Relaxed surfaces of SiP (Cmc21)

Miller indices refer to the conventional cell with roughly a = 3.5 Å, b = 20.6 Å, c = 13.7 Å. A slab's termination, or an adsorbate's site, needn't be the most stable one. Unless it was free, the lattice is the bulk crystal's, which may come from another functional.

A (001) slab (12 P and 12 Si atoms), relaxed in r2SCAN+rVV10 with the first 10 atoms held:
24
Lattice="3.5176 0 0 1.7588 10.254 0 0 0 25.3035" pbc="T T F"
Si 1.759 1.32 10.262
Si 3.518 4.143 10.467
P 3.518 0.008 10.843
P 3.518 6.369 10.874
P 1.759 3.191 11.529
P 1.759 7.92 13.775
P 1.759 0.843 14.427
P 3.518 4.74 14.463
Si 3.518 8.872 14.836
Si 1.759 6.05 15.043
P 3.518 2.333 6.865
P 1.76 5.518 7.546
P 3.52 9.404 7.516
Si 1.76 1.375 7.922
Si 3.518 4.209 8.128
Si 1.761 9.024 8.909
Si 1.759 6.75 9.482
Si 3.518 1.228 15.817
Si 3.519 3.5 16.395
Si 3.518 8.938 17.175
Si 1.759 6.106 17.383
P 1.761 3.88 17.787
P 1.759 10.248 17.753
P 3.518 7.063 18.441

A (010) slab (24 P and 24 Si atoms), relaxed in r2SCAN+rVV10:
48
Lattice="3.5176 0 0 0 13.8293 0 0 0 36.6868" pbc="T T F"
Si 0 6.912 6.879
P 1.759 8.276 7.16
P 0 4.955 8.06
Si 1.759 5.534 9.363
Si 1.759 7.867 9.399
P 0 8.941 10.349
P 1.759 4.259 11.225
Si 0 13.246 11.721
P 1.759 11.88 11.997
Si 0 5.328 12.175
Si 0 7.677 12.222
P 0 1.372 12.902
P 1.759 8.26 13.535
Si 1.759 0.796 14.206
Si 1.759 12.292 14.237
P 0 4.94 14.406
Si 1.759 6.333 14.788
P 0 11.218 15.186
P 1.759 2.066 16.07
Si 0 0.995 17.014
Si 1.759 6.912 17.064
Si 0 12.481 17.057
P 0 8.306 17.444
P 1.759 4.986 18.316
P 1.759 11.9 18.37
P 0 1.391 19.243
Si 0 5.567 19.63
Si 1.759 13.827 19.622
Si 0 7.91 19.672
P 1.759 8.98 20.617
P 0 4.304 21.501
Si 1.759 13.248 21.899
P 0 11.855 22.281
Si 1.759 5.377 22.449
Si 1.759 7.711 22.481
P 1.759 1.345 23.152
P 0 8.287 23.785
Si 0 0.763 24.464
Si 0 12.243 24.512
P 1.759 4.966 24.69
Si 0 6.331 24.965
P 1.759 11.173 25.462
P 0 2.026 26.338
Si 1.759 0.952 27.288
Si 1.759 12.448 27.324
P 0 11.87 28.627
P 1.759 1.362 29.526
Si 0 13.826 29.808

A (023) slab (36 P and 36 Si atoms), relaxed in r2SCAN+rVV10 with the first 36 atoms held:
72
Lattice="3.5176 0 0 1.7588 33.7276 0 0 0 28.1512" pbc="T T F"
P 1.759 32.935 11.283
Si 1.759 9.654 11.599
P 3.518 24.069 11.662
Si 3.518 12.438 11.77
P 3.518 18.836 11.772
P 1.759 2.39 11.96
P 3.518 8.35 12.177
Si 3.518 14.747 12.176
Si 1.759 17.532 12.35
P 1.759 27.254 12.342
Si 1.759 0.164 12.35
Si 1.759 31.013 12.539
P 1.759 11.517 12.882
Si 3.518 2.823 13.319
Si 3.518 20.021 13.696
P 1.759 21.454 13.703
P 3.518 5.02 13.858
P 3.518 30.792 13.966
P 3.518 15.081 14.451
Si 1.759 16.516 14.459
Si 3.518 32.988 14.508
Si 1.759 4.801 15.287
P 3.518 25.023 15.269
Si 3.518 1.92 15.478
P 1.759 8.56 15.488
Si 3.518 19.007 15.804
P 1.759 33.422 15.867
Si 1.759 21.791 15.974
P 1.759 28.188 15.976
P 3.518 11.742 16.164
P 1.759 17.703 16.382
Si 1.759 24.099 16.381
P 1.759 2.879 16.546
Si 3.518 9.517 16.555
Si 3.518 26.884 16.554
Si 1.759 6.638 16.744
P 3.518 6.293 6.858
P 3.518 23.609 7.084
P 1.759 9.486 7.564
P 1.759 26.789 7.755
Si 1.759 5.479 7.988
Si 3.518 8.173 8.145
Si 1.759 24.565 8.142
Si 3.518 21.735 8.397
Si 3.518 27.215 9.118
Si 1.759 10.674 9.488
P 3.518 12.11 9.498
P 3.518 29.411 9.663
P 1.759 21.44 9.758
P 1.759 5.754 10.256
Si 3.518 7.179 10.257
Si 1.759 23.651 10.292
P 1.759 15.67 11.065
Si 1.759 29.176 11.088
Si 3.518 26.292 11.274
P 3.518 20.869 17.086
Si 1.759 12.164 17.529
Si 1.759 29.342 17.91
P 3.518 30.767 17.925
P 1.759 14.379 18.05
P 3.518 6.404 18.169
P 1.759 24.423 18.65
Si 3.518 8.601 18.714
Si 3.518 25.859 18.665
Si 3.518 14.091 19.412
Si 1.759 11.256 19.679
Si 1.759 28.342 20.02
P 1.759 9.033 20.076
Si 3.518 31.036 20.189
P 3.518 27.029 20.599
P 3.518 12.221 20.729
P 1.759 30.218 21.314

A (011) slab (24 P and 24 Si atoms), relaxed in r2SCAN+rVV10 with the first 23 atoms held:
48
Lattice="3.5176 0 0 0 24.7351 0 0 0 28.4138" pbc="T T F"
P 1.759 24.711 11.218
Si 1.759 7.196 12.097
P 1.759 19.122 12.29
P 0 5.813 12.445
Si 0 0.172 12.631
P 1.759 13.215 12.593
Si 0 9.91 12.739
Si 1.759 21.194 13.197
P 0 2.245 13.536
Si 0 12.116 13.532
P 1.759 8.813 13.679
P 0 16.214 13.828
Si 1.759 14.831 14.176
P 0 21.39 14.61
Si 0 23.649 14.605
Si 1.759 1.787 14.907
P 1.759 5.457 15.744
P 0 12.058 15.83
P 1.759 24.413 15.821
Si 0 17.055 15.925
Si 1.759 13.471 16.082
P 1.759 18.466 16.176
Si 1.759 3.349 16.654
P 0 4.688 6.853
Si 1.759 3.696 7.831
P 1.759 7.715 8.093
Si 0 6.322 8.442
P 0 21.704 10.025
P 1.759 3.579 10.111
Si 1.759 8.56 10.191
Si 0 4.983 10.355
P 0 9.973 10.444
Si 0 19.634 10.995
Si 1.759 22.457 11.235
P 0 8.472 16.92
Si 0 6.219 16.956
Si 0 15.716 17.831
P 0 2.88 18.021
P 1.759 14.328 18.178
Si 1.759 8.665 18.337
Si 1.759 18.346 18.454
Si 0 4.954 18.929
P 1.759 10.765 19.217
P 0 17.346 19.422
P 1.759 5.156 20.343
Si 1.759 7.414 20.309
Si 0 10.252 20.51
P 0 8.194 21.504
